Relaxed surfaces of CsGe4Nb16Te16 (P4/m)

Miller indices refer to the conventional cell with roughly a = 10.3 Å, c = 9.8 Å. A slab's termination, or an adsorbate's site, needn't be the most stable one. Unless it was free, the lattice is the bulk crystal's, which may come from another functional.

A (101) slab (2 Cs, 8 Ge, 32 Nb and 32 Te atoms), relaxed in r2SCAN+rVV10 with the first 46 atoms held:
74
Lattice="10.4286 0 0 0 14.2978 0 0 0 33.8579" pbc="T T F"
Nb 5.924 2.852 12.635
Te 8.743 2.552 12.922
Te 7.044 9.592 13.018
Nb 3.126 13.057 13.124
Te 8.978 12.951 13.223
Ge 5.214 0.379 13.281
Te 6.441 5.636 13.379
Nb 2.969 1.732 13.686
Nb 6.288 12.317 13.818
Nb 4.144 4.413 14.526
Nb 7.46 0.696 14.657
Te 3.996 11.095 14.964
Ge 5.214 2.051 15.064
Te 1.447 3.783 15.117
Nb 7.305 3.669 15.224
Te 3.384 7.133 15.324
Te 1.685 14.18 15.426
Nb 4.505 13.874 15.708
Nb 5.924 6.2 16.205
Te 8.743 5.894 16.486
Te 7.044 12.941 16.589
Nb 3.123 2.108 16.688
Te 8.982 1.993 16.796
Ge 5.214 3.726 16.849
Te 6.433 8.979 16.949
Nb 2.969 5.08 17.256
Nb 6.284 1.363 17.387
Nb 4.141 7.757 18.095
Nb 7.46 4.045 18.227
Te 3.987 0.14 18.534
Ge 5.214 5.398 18.632
Te 1.45 7.123 18.69
Nb 7.302 7.017 18.789
Te 3.384 10.482 18.895
Te 1.685 3.225 18.99
Nb 4.505 2.924 19.278
Cs 0 13.383 19.524
Nb 5.924 9.543 19.77
Te 8.743 9.243 20.057
Te 7.044 1.986 20.153
Nb 3.126 5.451 20.258
Te 8.978 5.345 20.357
Ge 5.214 7.07 20.415
Te 6.441 12.327 20.513
Nb 2.969 8.423 20.82
Nb 6.288 4.711 20.952
Te 3.456 0.111 8.101
Te 8.571 13.199 9.211
Nb 5.947 14.055 9.226
Te 6.428 2.4 9.832
Nb 2.842 12.903 10.317
Nb 4.149 1.013 10.988
Ge 5.178 12.74 11.232
Nb 7.492 11.775 11.311
Nb 7.238 0.286 11.645
Te 1.364 0.502 11.629
Te 1.837 10.665 11.6
Te 3.377 3.79 11.754
Nb 4.514 10.622 12.377
Cs 10.379 6.889 13.19
Nb 4.203 11.035 21.611
Nb 7.46 7.42 21.815
Te 4.003 3.471 22.101
Ge 5.205 8.728 22.165
Te 1.518 10.475 22.201
Nb 7.249 10.296 22.314
Te 1.686 6.623 22.563
Nb 4.485 6.3 22.858
Te 7.016 5.393 23.736
Nb 3.169 8.786 23.748
Te 8.91 8.692 23.902
Ge 5.205 10.491 24.019
Nb 6.231 8.071 24.435
Te 3.991 6.847 25.6

A (101) slab (3 Cs, 12 Ge, 48 Nb and 48 Te atoms), relaxed in r2SCAN+rVV10 with the first 46 atoms held:
111
Lattice="10.4286 0 0 0 14.2978 0 0 0 40.9921" pbc="T T F"
Nb 5.924 6.2 16.205
Te 8.743 5.894 16.486
Te 7.044 12.941 16.589
Nb 3.123 2.108 16.688
Te 8.982 1.993 16.796
Ge 5.214 3.726 16.849
Te 6.433 8.979 16.949
Nb 2.969 5.08 17.256
Nb 6.284 1.363 17.387
Nb 4.141 7.757 18.095
Nb 7.46 4.045 18.227
Te 3.987 0.14 18.534
Ge 5.214 5.398 18.632
Te 1.45 7.123 18.69
Nb 7.302 7.017 18.789
Te 3.384 10.482 18.895
Te 1.685 3.225 18.99
Nb 4.505 2.924 19.278
Cs 0 13.383 19.524
Nb 5.924 9.543 19.77
Te 8.743 9.243 20.057
Te 7.044 1.986 20.153
Nb 3.126 5.451 20.258
Te 8.978 5.345 20.357
Ge 5.214 7.07 20.415
Te 6.441 12.327 20.513
Nb 2.969 8.423 20.82
Nb 6.288 4.711 20.952
Nb 4.144 11.105 21.66
Nb 7.46 7.388 21.791
Te 3.996 3.488 22.099
Ge 5.214 8.742 22.198
Te 1.447 10.475 22.251
Nb 7.305 10.36 22.359
Te 3.384 13.825 22.459
Te 1.685 6.573 22.561
Nb 4.505 6.267 22.842
Nb 5.924 12.891 23.339
Te 8.743 12.586 23.621
Te 7.044 5.334 23.723
Nb 3.123 8.799 23.823
Te 8.982 8.684 23.93
Ge 5.214 10.417 23.984
Te 6.433 1.373 24.083
Nb 2.969 11.771 24.39
Nb 6.284 8.054 24.521
Te 3.519 0.097 8.098
Nb 6.009 14.034 9.24
Te 8.657 13.22 9.269
Te 6.461 2.385 9.845
Nb 2.877 12.886 10.311
Nb 4.175 0.995 10.965
Ge 5.221 12.66 11.19
Nb 7.579 11.806 11.373
Te 1.394 0.495 11.616
Te 1.8 10.694 11.638
Nb 7.279 0.283 11.673
Te 3.386 3.777 11.752
Nb 4.455 10.632 12.462
Nb 5.923 2.827 12.65
Te 6.968 9.512 12.803
Te 8.748 2.559 12.934
Cs 10.375 6.779 13.146
Nb 3.164 13.047 13.108
Ge 5.215 0.305 13.216
Te 9.05 13.008 13.349
Te 6.43 5.636 13.355
Nb 2.988 1.722 13.687
Nb 6.265 12.325 13.8
Nb 4.145 4.419 14.526
Nb 7.438 0.71 14.663
Ge 5.21 2.034 15.042
Te 1.451 3.768 15.121
Te 3.966 11.13 15.114
Nb 7.303 3.678 15.227
Te 3.393 7.148 15.31
Te 1.685 14.179 15.434
Nb 4.512 13.892 15.703
Nb 4.149 0.155 25.225
Nb 7.463 10.723 25.364
Te 3.984 6.828 25.674
Ge 5.211 12.083 25.773
Te 1.452 13.835 25.8
Nb 7.306 13.696 25.931
Te 3.466 2.921 26.036
Cs 10.34 5.376 26.032
Te 1.677 9.929 26.112
Nb 4.488 9.608 26.41
Nb 5.969 1.945 26.929
Te 8.764 1.6 27.261
Te 7.023 8.673 27.291
Nb 3.105 12.154 27.391
Te 8.965 12.004 27.507
Ge 5.212 13.757 27.546
Te 6.544 4.642 27.678
Nb 2.986 0.878 27.939
Nb 6.266 11.391 28.103
Nb 4.248 3.448 28.766
Nb 7.45 14.07 28.974
Te 3.961 10.165 29.229
Ge 5.214 1.116 29.305
Te 1.544 2.929 29.319
Nb 7.285 2.647 29.511
Te 1.67 13.367 29.66
Nb 4.457 12.99 29.983
Nb 3.161 1.206 30.865
Te 6.967 12.049 30.892
Te 8.91 1.004 31.086
Ge 5.221 2.871 31.176
Nb 6.208 0.435 31.586
Te 3.935 13.543 32.719

A (101) slab (2 Cs, 8 Ge, 32 Nb and 32 Te atoms), relaxed in r2SCAN+rVV10 with the first 46 atoms held:
74
Lattice="10.4286 0 0 0 14.2978 0 0 0 33.8579" pbc="T T F"
Nb 4.141 1.065 12.906
Nb 7.46 11.651 13.038
Te 3.987 7.747 13.344
Ge 5.214 13.004 13.443
Te 1.45 0.431 13.501
Nb 7.302 0.326 13.6
Te 3.384 3.791 13.705
Te 1.685 10.831 13.801
Nb 4.505 10.531 14.088
Cs 0 6.691 14.334
Nb 5.924 2.852 14.58
Te 8.743 2.552 14.867
Te 7.044 9.592 14.963
Nb 3.126 13.057 15.069
Ge 5.214 0.379 15.226
Te 8.978 12.951 15.168
Te 6.441 5.636 15.324
Nb 2.969 1.732 15.631
Nb 6.288 12.317 15.763
Nb 4.144 4.413 16.471
Nb 7.46 0.696 16.602
Te 3.996 11.095 16.909
Ge 5.214 2.051 17.009
Te 1.447 3.783 17.062
Nb 7.305 3.669 17.169
Te 3.384 7.133 17.269
Te 1.685 14.18 17.371
Nb 4.505 13.874 17.653
Nb 5.924 6.2 18.15
Te 8.743 5.894 18.431
Te 7.044 12.941 18.534
Nb 3.123 2.108 18.633
Te 8.982 1.993 18.741
Ge 5.214 3.726 18.794
Te 6.433 8.979 18.894
Nb 2.969 5.08 19.201
Nb 6.284 1.363 19.332
Nb 4.141 7.757 20.04
Nb 7.46 4.045 20.172
Te 3.987 0.14 20.479
Ge 5.214 5.398 20.577
Te 1.45 7.123 20.635
Nb 7.302 7.017 20.734
Te 3.384 10.482 20.84
Te 1.685 3.225 20.935
Nb 4.505 2.924 21.223
Te 6.452 12.915 8.108
Nb 4.154 12.29 9.483
Te 1.676 11.127 9.713
Te 3.4 0.543 10.172
Nb 7.464 11.497 10.239
Nb 5.956 13.751 11.058
Te 8.816 9.368 11.388
Ge 5.262 11.087 11.394
Te 8.849 13.573 11.389
Te 6.432 2.299 11.744
Nb 3.1 9.854 11.707
Nb 3.046 12.654 12.045
Nb 6.273 9.058 12.436
Cs 0.058 12.925 20.567
Nb 5.878 9.47 21.665
Te 8.68 9.224 21.955
Te 7.045 1.983 22.091
Nb 3.122 5.482 22.226
Te 8.969 5.383 22.321
Ge 5.218 7.064 22.327
Nb 3.021 8.367 22.703
Nb 6.289 4.742 22.922
Nb 7.4 7.375 23.662
Te 4.01 3.537 24.078
Ge 5.211 8.829 24.17
Te 1.727 6.595 24.443
Nb 4.517 6.31 24.689
Te 7.01 5.381 25.593

A (101) slab (3 Cs, 12 Ge, 48 Nb and 48 Te atoms), relaxed in r2SCAN+rVV10 with the first 46 atoms held:
111
Lattice="10.4286 0 0 0 14.2978 0 0 0 40.9921" pbc="T T F"
Nb 4.144 4.413 16.471
Nb 7.46 0.696 16.602
Te 3.996 11.095 16.909
Ge 5.214 2.051 17.009
Te 1.447 3.783 17.062
Nb 7.305 3.669 17.169
Te 3.384 7.133 17.269
Te 1.685 14.18 17.371
Nb 4.505 13.874 17.653
Nb 5.924 6.2 18.15
Te 8.743 5.894 18.431
Te 7.044 12.941 18.534
Nb 3.123 2.108 18.633
Te 8.982 1.993 18.741
Ge 5.214 3.726 18.794
Te 6.433 8.979 18.894
Nb 2.969 5.08 19.201
Nb 6.284 1.363 19.332
Nb 4.141 7.757 20.04
Nb 7.46 4.045 20.172
Te 3.987 0.14 20.479
Ge 5.214 5.398 20.577
Te 1.45 7.123 20.635
Nb 7.302 7.017 20.734
Te 3.384 10.482 20.84
Te 1.685 3.225 20.935
Nb 4.505 2.924 21.223
Cs 0 13.383 21.469
Nb 5.924 9.543 21.715
Te 8.743 9.243 22.002
Te 7.044 1.986 22.098
Nb 3.126 5.451 22.203
Te 8.978 5.345 22.302
Ge 5.214 7.07 22.36
Te 6.441 12.327 22.459
Nb 2.969 8.423 22.765
Nb 6.288 4.711 22.897
Nb 4.144 11.105 23.605
Nb 7.46 7.388 23.736
Te 3.996 3.488 24.044
Ge 5.214 8.742 24.143
Te 1.447 10.475 24.196
Nb 7.305 10.36 24.304
Te 3.384 13.825 24.404
Te 1.685 6.573 24.506
Nb 4.505 6.267 24.787
Te 6.446 12.857 8.13
Nb 4.127 12.273 9.498
Te 1.599 11.203 9.736
Te 3.429 0.545 10.172
Nb 7.436 11.43 10.271
Nb 5.961 13.717 11.049
Ge 5.215 10.996 11.37
Te 8.838 13.499 11.415
Te 8.807 9.34 11.492
Te 6.471 2.274 11.749
Nb 2.975 9.909 11.74
Nb 3.018 12.68 12.062
Nb 6.267 9.039 12.547
Nb 4.177 1.054 12.91
Te 3.914 7.68 13.066
Nb 7.409 11.592 13.065
Ge 5.221 12.925 13.383
Te 1.468 0.459 13.49
Nb 7.305 0.3 13.612
Te 3.407 3.784 13.703
Te 1.587 10.926 13.894
Nb 4.475 10.548 14.063
Nb 5.942 2.853 14.585
Te 8.754 2.539 14.881
Cs 0.086 6.984 14.974
Te 7.019 9.605 15.14
Nb 3.14 13.078 15.063
Ge 5.222 0.362 15.204
Te 8.977 12.934 15.198
Te 6.445 5.641 15.313
Nb 2.973 1.742 15.635
Nb 6.272 12.324 15.764
Nb 5.922 12.893 25.281
Te 8.746 12.592 25.555
Te 7.035 5.321 25.673
Nb 3.121 8.787 25.775
Te 8.978 8.691 25.878
Ge 5.217 10.414 25.934
Te 6.401 1.397 26.04
Nb 2.97 11.767 26.335
Nb 6.286 8.045 26.472
Nb 4.125 0.166 27.185
Nb 7.466 10.746 27.308
Te 3.997 6.824 27.641
Cs 0.057 5.358 27.718
Ge 5.216 12.089 27.707
Te 1.449 13.819 27.801
Nb 7.295 13.75 27.871
Te 3.354 2.806 27.962
Te 1.684 9.91 28.063
Nb 4.503 9.624 28.364
Nb 5.864 1.875 28.816
Te 8.669 1.653 29.097
Te 7.052 8.683 29.224
Te 8.968 12.102 29.444
Nb 3.127 12.163 29.364
Ge 5.213 13.759 29.462
Nb 3.011 0.748 29.868
Nb 6.294 11.439 30.051
Nb 7.396 14.084 30.793
Te 4.025 10.224 31.219
Ge 5.202 1.223 31.318
Te 1.729 13.255 31.594
Nb 4.525 12.997 31.827
Te 7.025 12.08 32.721
